Relaxed structures: R-3 CaSnO3(0001) on Pnna BiNbO4(010)

2 cells of CaSnO3(0001) on 2 of BiNbO4(010), with [1-210] along [100]; the film is strained by +4.5% and +3.2% in the plane and −3.1% along its normal. The learned potential PET-MAD placed the film on the substrate, for up to three pairs of terminations. DFT then relaxed up to 6 Å on each side of the interface, with the rest of the substrate held and the rest of the film rigid, and the same atoms of each slab alone.

The interface (16 Bi, 16 Ca, 16 Nb, 112 O and 16 Sn atoms), relaxed in r2SCAN+rVV10:
176
Lattice="0 5.6805 0 -9.9596 0 0 0 0 56" pbc="T T F"
Bi -6.38 4.158 7.126
Bi -1.4 4.158 7.126
O -5.592 2.336 7.701
O -0.612 2.336 7.701
O -9.667 5.044 7.845
O -4.688 5.044 7.845
O -7.495 0.698 8.904
O -2.515 0.698 8.904
O -7.373 3.715 8.921
O -2.394 3.715 8.921
Nb -6.252 1.892 9.47
Nb -1.273 1.892 9.47
Nb -8.845 4.854 9.585
Nb -3.865 4.854 9.585
O -9.892 3.488 10.225
O -4.912 3.488 10.225
O -4.995 0.695 10.253
O -0.015 0.695 10.253
O -7.07 2.359 11.24
O -2.091 2.359 11.24
O -7.924 5.189 11.341
O -2.944 5.189 11.341
Bi -8.591 1.42 12.435
Bi -3.611 1.42 12.435
Bi -6.349 4.26 12.435
Bi -1.369 4.26 12.435
O -7.052 0.469 13.589
O -2.073 0.469 13.589
O -7.887 3.31 13.589
O -2.907 3.31 13.589
O -9.935 2.041 14.683
O -4.955 2.041 14.683
O -5.005 4.881 14.683
O -0.025 4.881 14.683
Nb -6.225 0.859 15.353
Nb -1.245 0.859 15.353
Nb -8.715 3.699 15.353
Nb -3.735 3.699 15.353
O -7.495 2.041 16.023
O -2.515 2.041 16.023
O -7.445 4.881 16.023
O -2.465 4.881 16.023
O -5.397 0.469 17.117
O -0.417 0.469 17.117
O -9.542 3.31 17.117
O -4.563 3.31 17.117
Bi -8.839 1.42 18.271
Bi -3.859 1.42 18.271
Bi -6.101 4.26 18.271
Bi -1.121 4.26 18.271
O -5.397 2.371 19.425
O -0.417 2.371 19.425
O -9.542 5.211 19.425
O -4.563 5.211 19.425
O -7.495 0.799 20.519
O -2.515 0.799 20.519
O -7.445 3.639 20.519
O -2.465 3.639 20.519
Nb -6.225 1.981 21.189
Nb -1.245 1.981 21.189
Nb -8.715 4.821 21.189
Nb -3.735 4.821 21.189
O -9.935 0.799 21.859
O -4.955 0.799 21.859
O -5.005 3.639 21.859
O -0.025 3.639 21.859
O -7.052 2.371 22.953
O -2.073 2.371 22.953
O -7.887 5.211 22.953
O -2.907 5.211 22.953
Bi -8.591 1.42 24.107
Bi -3.611 1.42 24.107
Bi -6.349 4.26 24.107
Bi -1.369 4.26 24.107
O -2.03 0.508 25.248
O -7.931 3.343 25.245
O -7.016 0.499 25.251
O -2.928 3.332 25.259
O -9.699 1.769 26.436
O -4.698 1.768 26.393
O -5.206 4.626 26.404
O -0.232 4.629 26.437
Nb -6.159 0.788 27.03
Nb -1.222 0.805 27.035
Nb -8.738 3.637 27.048
Nb -3.779 3.611 27.041
O -7.181 2.229 27.67
O -2.211 2.225 27.721
O -7.661 5.016 27.706
O -2.692 5.007 27.689
O -5.54 0.292 28.78
O -0.514 0.327 28.802
O -9.383 3.112 28.808
O -4.4 3.051 28.784
Ca -1.445 3.981 29.417
Bi -8.667 1.152 29.506
Ca -6.3 3.975 29.644
Bi -3.823 1.179 29.782
O -5.411 1.982 31.159
O -2.594 2.607 31.243
O -4.605 4.817 31.27
O -7.592 5.239 31.303
O -9.457 1.788 31.419
O -0.6 4.721 31.419
Sn -5.944 0.26 32.35
Sn -0.898 2.986 32.422
Sn -9.236 0.086 32.645
Sn -4.201 3.16 32.566
O -7.495 0.85 33.623
O -4.559 1.306 33.561
O -0.724 1.308 33.649
O -5.667 4.232 33.612
O -2.498 3.684 33.651
O -9.486 3.997 33.71
Ca -2.614 0.218 34.424
Ca -7.528 3.03 34.441
Ca -5.894 0.19 35.451
Ca -0.904 3.034 35.486
O -2.749 1.869 36.269
O -8.927 2.05 36.265
O -5.996 2.363 36.264
O -7.729 4.709 36.269
O -3.947 4.89 36.265
O -1.016 5.203 36.264
Sn -9.214 0.197 37.183
Sn -4.235 3.037 37.183
Sn -2.568 0.199 37.611
Sn -7.548 3.039 37.611
O -0.807 0.874 38.53
O -7.835 1.187 38.529
O -4.054 1.366 38.524
O -5.787 3.714 38.53
O -2.856 4.027 38.529
O -9.034 4.206 38.524
Ca -5.894 0.201 39.393
Ca -0.915 3.041 39.393
Ca -9.209 0.195 40.329
Ca -4.229 3.035 40.329
O -6.069 1.869 41.197
O -2.288 2.05 41.193
O -9.316 2.363 41.192
O -1.089 4.709 41.197
O -7.267 4.89 41.193
O -4.336 5.203 41.192
Sn -2.575 0.197 42.111
Sn -7.554 3.037 42.111
Sn -5.888 0.199 42.539
Sn -0.908 3.039 42.539
O -4.127 0.874 43.459
O -1.196 1.187 43.457
O -7.374 1.366 43.452
O -9.107 3.714 43.459
O -6.175 4.027 43.457
O -2.394 4.206 43.452
Ca -9.214 0.201 44.321
Ca -4.234 3.041 44.321
Ca -2.564 0.196 45.24
Ca -7.544 3.037 45.24
O -9.38 1.913 46.145
O -5.63 2.05 46.145
O -4.4 4.753 46.145
O -0.65 4.89 46.145
O -2.642 2.336 46.154
O -7.622 5.176 46.154
Sn -5.886 0.211 47.184
Sn -0.906 3.051 47.184
Sn -9.199 0.212 47.413
Sn -4.219 3.052 47.413
O -7.503 0.918 48.375
O -4.458 1.242 48.38
O -0.708 1.312 48.377
O -2.524 3.758 48.375
O -9.438 4.083 48.38
O -5.688 4.152 48.377
Ca -2.562 0.225 48.881
Ca -7.541 3.065 48.881

The strained slab of R-3 CaSnO3(0001) alone (16 Ca, 48 O and 16 Sn atoms), relaxed in r2SCAN+rVV10:
80
Lattice="0 5.6805 0 -9.9596 0 0 0 0 32" pbc="T T F"
Ca -2.575 0.167 7.027
Ca -7.554 3.007 7.027
O -9.419 1.917 7.471
O -5.649 1.986 7.469
O -2.615 2.324 7.474
O -4.439 4.757 7.471
O -0.669 4.827 7.469
O -7.594 5.164 7.474
Sn -5.898 0.182 8.438
Sn -0.918 3.022 8.438
Sn -9.212 0.183 8.664
Sn -4.232 3.024 8.664
O -7.477 0.907 9.692
O -4.481 1.184 9.703
O -0.747 1.314 9.701
O -2.497 3.748 9.692
O -9.461 4.024 9.703
O -5.726 4.154 9.702
Ca -2.577 0.197 10.632
Ca -7.557 3.037 10.632
Ca -5.883 0.191 11.533
Ca -0.903 3.031 11.533
O -2.745 1.868 12.407
O -8.923 2.048 12.403
O -5.992 2.362 12.402
O -7.725 4.708 12.407
O -3.943 4.889 12.403
O -1.012 5.202 12.402
Sn -9.21 0.196 13.321
Sn -4.231 3.036 13.321
Sn -2.564 0.198 13.749
Sn -7.544 3.038 13.749
O -0.803 0.873 14.669
O -7.831 1.185 14.667
O -4.05 1.365 14.662
O -5.782 3.713 14.669
O -2.851 4.026 14.667
O -9.03 4.205 14.662
Ca -5.89 0.2 15.531
Ca -0.91 3.04 15.531
Ca -9.205 0.193 16.468
Ca -4.225 3.034 16.468
O -6.065 1.868 17.335
O -2.283 2.048 17.332
O -9.312 2.362 17.33
O -1.085 4.708 17.335
O -7.263 4.889 17.332
O -4.332 5.202 17.33
Sn -2.571 0.196 18.25
Sn -7.55 3.036 18.25
Sn -5.884 0.198 18.677
Sn -0.904 3.038 18.677
O -4.123 0.873 19.597
O -1.192 1.185 19.596
O -7.37 1.365 19.591
O -9.102 3.713 19.597
O -6.171 4.026 19.596
O -2.39 4.205 19.591
Ca -9.21 0.2 20.46
Ca -4.23 3.04 20.46
Ca -2.56 0.195 21.378
Ca -7.539 3.035 21.378
O -9.376 1.912 22.283
O -5.626 2.048 22.284
O -2.638 2.335 22.292
O -4.396 4.752 22.283
O -0.646 4.889 22.284
O -7.618 5.175 22.292
Sn -5.881 0.209 23.322
Sn -0.902 3.05 23.322
Sn -9.195 0.21 23.551
Sn -4.215 3.051 23.551
O -7.499 0.916 24.513
O -4.454 1.241 24.518
O -0.704 1.311 24.516
O -2.52 3.757 24.513
O -9.434 4.081 24.518
O -5.684 4.151 24.516
Ca -2.557 0.224 25.02
Ca -7.537 3.064 25.02
